Relaxed structures from a DFT study of the aqueous cleavage of the Si-Ge bond of Si(GeH3)2(OH)-GeH3 (a cluster model of SiGe) by OH⁻; 3 further explicit waters

They can include metastable forms and fragments. Learned potentials proposed many of the starting structures.

The reactants' complex (3 Ge, 17 H, 5 O and 1 Si atoms, charge -1, singlet), relaxed in B3LYP-D4 in a continuum of water:
26
pbc="F F F"
O 0.443 0.803 -0.141
Si -0.476 -0.259 0.667
Ge -1.831 -1.582 -0.817
Ge -1.967 0.834 2.206
Ge 0.853 -1.801 1.949
O 2.825 -0.097 -0.874
O 0.808 3.182 0.996
O 1.768 -0.315 -3.479
O -0.326 1.36 -2.615
H 1.935 0.249 -0.559
H -2.722 -0.697 -1.725
H -0.973 -2.459 -1.762
H -2.777 -2.538 -0.051
H -2.977 1.759 1.483
H -2.794 -0.176 3.036
H -1.198 1.725 3.214
H 1.672 -1.091 3.054
H -0.011 -2.877 2.65
H 1.875 -2.553 1.059
H 2.931 -0.947 -0.42
H 0.672 2.283 0.576
H 0.333 3.128 1.838
H 0.984 0.25 -3.299
H 2.231 -0.324 -2.612
H -0.071 1.175 -1.66
H -1.206 0.968 -2.715

The products' complex (3 Ge, 17 H, 5 O and 1 Si atoms, charge -1, singlet), relaxed in B3LYP-D4 in a continuum of water:
26
pbc="F F F"
O -0.495 1.415 0.068
Si -0.547 0.165 -1.041
Ge -2.774 0.16 -1.97
Ge 1.015 0.862 -2.733
Ge 2.396 0.714 2.077
O -0.202 -1.275 -0.437
O -1.859 0.75 2.353
O 2.256 -2.205 -0.63
O -1.131 -1.838 1.935
H -1.009 1.261 0.9
H -2.964 -0.9 -3.086
H -3.853 -0.159 -0.899
H -3.192 1.515 -2.599
H 1.105 -0.164 -3.89
H 0.625 2.212 -3.387
H 2.457 1.04 -2.195
H 1.725 2.067 2.367
H 2.791 0.64 0.594
H 3.664 0.585 2.944
H -0.75 -1.653 1.013
H -2.819 0.817 2.238
H 1.432 -0.431 2.421
H 2.822 -1.505 -0.274
H 1.324 -1.835 -0.55
H -0.36 -2.017 2.493
H -1.658 -0.221 2.288

An intermediate (3 Ge, 17 H, 5 O and 1 Si atoms, charge -1, singlet), relaxed in B3LYP-D4 in a continuum of water:
26
pbc="F F F"
O -1.464 0.228 0.466
Si -0.225 0.175 -0.681
Ge 1.064 2.121 -1.29
Ge 0.181 -1.773 -2.045
Ge -2.073 0.917 -2.334
O 0.235 -2.532 2.041
O -1.08 -0.37 3.265
O 0.952 -0.341 0.614
O 1.102 1.325 2.746
H -1.246 0.009 1.398
H 1.117 2.319 -2.828
H 0.418 3.419 -0.732
H 2.541 2.152 -0.801
H 1.443 -2.613 -1.696
H -1.01 -2.768 -1.971
H 0.313 -1.405 -3.547
H -1.712 1.102 -3.852
H -2.761 2.294 -2.013
H -3.326 -0.029 -2.428
H 0.57 -1.785 1.477
H -0.657 -1.224 3.028
H -0.327 0.26 3.298
H 1.023 -2.905 2.463
H 1.842 -0.478 0.255
H 1.144 0.738 1.945
H 1.931 1.166 3.221

An intermediate (3 Ge, 17 H, 5 O and 1 Si atoms, charge -1, singlet), relaxed in B3LYP-D4 in a continuum of water:
26
pbc="F F F"
O -0.19 0.838 -1.011
Si 1.009 -0.316 -1.064
Ge 2.944 0.49 0.108
Ge 1.438 -0.766 -3.369
Ge -0.18 2.179 1.992
O 0.499 -1.739 -0.397
O -2.779 -0.096 -1.196
O -0.511 -1.528 2.076
O -3.111 -1.177 1.297
H -0.243 1.351 -0.137
H 2.791 0.372 1.64
H 3.25 1.967 -0.224
H 4.191 -0.336 -0.29
H 0.156 -1.216 -4.104
H 2.494 -1.88 -3.532
H 1.974 0.495 -4.08
H -1.372 2.862 2.808
H 0.065 1.015 3.073
H 0.964 3.128 2.577
H 0.168 -1.698 0.546
H -1.867 0.282 -1.18
H -3.361 0.659 -1.368
H -0.249 -0.654 2.424
H -1.469 -1.419 1.844
H -3.575 -2.02 1.179
H -3.037 -0.794 0.386
